Relaxed crystal structures

Li5ReO6 (C2/m), relaxed in r2SCAN+rVV10:
{"group": "C2/m", "cell": {"a": 5.004, "b": 8.642, "c": 4.973, "beta": 109.92}, "sites": [["Li", "2a", 0, 0, 0], ["Li", "4g", 0, 0.3226, 0], ["Li", "4h", 0, 0.1663, 0.5], ["Re", "2d", 0, 0.5, 0.5], ["O", "4i", 0.2708, 0, 0.728], ["O", "8j", 0.2312, 0.3462, 0.7345]]}

Li5TcO6 (C2/m), relaxed in r2SCAN+rVV10:
{"group": "C2/m", "cell": {"a": 4.982, "b": 8.613, "c": 4.954, "beta": 109.84}, "sites": [["Li", "2a", 0, 0, 0], ["Li", "4g", 0, 0.3238, 0], ["Li", "4h", 0, 0.1668, 0.5], ["Tc", "2d", 0, 0.5, 0.5], ["O", "4i", 0.2704, 0, 0.7293], ["O", "8j", 0.2321, 0.3458, 0.7346]]}

Li5NpO6 (C2/m), relaxed in r2SCAN+rVV10:
{"group": "C2/m", "cell": {"a": 5.158, "b": 8.993, "c": 5.107, "beta": 108.97}, "sites": [["Li", "2a", 0, 0, 0], ["Li", "4g", 0, 0.3144, 0], ["Li", "4h", 0, 0.1676, 0.5], ["Np", "2d", 0, 0.5, 0.5], ["O", "4i", 0.2603, 0, 0.7324], ["O", "8j", 0.2387, 0.3411, 0.7428]]}

Li4OsO6 (C2/m), relaxed in r2SCAN+rVV10:
{"group": "C2/m", "cell": {"a": 5.173, "b": 8.376, "c": 5.067, "beta": 112.82}, "sites": [["Li", "4g", 0, 0.3166, 0], ["Li", "4h", 0, 0.1593, 0.5], ["Os", "2d", 0, 0.5, 0.5], ["O", "4i", 0.2862, 0, 0.7199], ["O", "8j", 0.2262, 0.3424, 0.7299]]}

Li2OsO5 (R32), relaxed in r2SCAN+rVV10:
{"group": "R32", "cell": {"a": 5.355, "c": 13.378}, "sites": [["Os", "3a", 0, 0, 0], ["Li", "6c", 0, 0, 0.272], ["O", "6c", 0, 0, 0.1329], ["O", "9d", 0.3313, 0, 0]]}

Li2OsO5 (C2), relaxed in r2SCAN+rVV10:
{"group": "C2", "cell": {"a": 9.456, "b": 4.22, "c": 6.003, "beta": 130.49}, "sites": [["Os", "2a", 0, 0, 0], ["O", "2a", 0, 0.4099, 0], ["O", "4c", 0.2322, -0.0974, 0.1477], ["O", "4c", -0.0727, 0.9251, 0.6457], ["Li", "4c", 0.1804, 0.9392, -0.2438]]}

Li2OsO5 (I4mm), relaxed in r2SCAN+rVV10:
{"group": "I4mm", "cell": {"a": 6.258, "c": 5.222}, "sites": [["Li", "4b", 0, 0.5, 0], ["Os", "2a", 0, 0, 0.1653], ["O", "2a", 0, 0, 0.8393], ["O", "8d", 0.2771, 0, 0.2529]]}

Li2OsO5 (C2), relaxed in r2SCAN+rVV10:
{"group": "C2", "cell": {"a": 9.281, "b": 4.22, "c": 6.003, "beta": 129.2}, "sites": [["Li", "4c", 0.1804, 0, 0.6046], ["Os", "2a", 0, 0.9393, 0], ["O", "2a", 0, 0.5294, 0], ["O", "4c", 0.0726, 0.0142, 0.791], ["O", "4c", 0.2322, 0.0366, 0.3166]]}

Li2OsO5 (Cm), relaxed in r2SCAN+rVV10:
{"group": "Cm", "cell": {"a": 5.382, "b": 9.886, "c": 5.152, "beta": 130.22}, "sites": [["Os", "2a", 0, 0, 0], ["O", "2a", 0.3826, 0, 0.3888], ["O", "4b", 0.7888, 0.1257, 0.0433], ["O", "4b", 1.0229, 0.1253, 0.7627], ["Li", "4b", 0.8882, 0.2874, 0.8602]]}

Li2OsO5 (R32), relaxed in r2SCAN:
{"group": "R32", "cell": {"a": 5.4, "c": 13.399}, "sites": [["Li", "6c", 0, 0, 0.2724], ["Os", "3a", 0, 0, 0], ["O", "6c", 0, 0, 0.1327], ["O", "9d", 0.3287, 0, 0]]}

Li3MgTcO6 (C2), relaxed in r2SCAN+rVV10:
{"group": "C2", "cell": {"a": 4.967, "b": 8.871, "c": 4.845, "beta": 107.68}, "sites": [["Mg", "2a", 0, 0.995, 0], ["Li", "2a", 0, 0.3268, 0], ["Li", "2a", 0, 0.684, 0], ["Li", "2b", 0, 0.184, 0.5], ["Tc", "2b", 0, 0.5093, 0.5], ["O", "4c", 0.2699, 0.0145, 0.7382], ["O", "4c", 0.2178, 0.3536, 0.7382], ["O", "4c", 0.241, 0.6497, 0.7407]]}
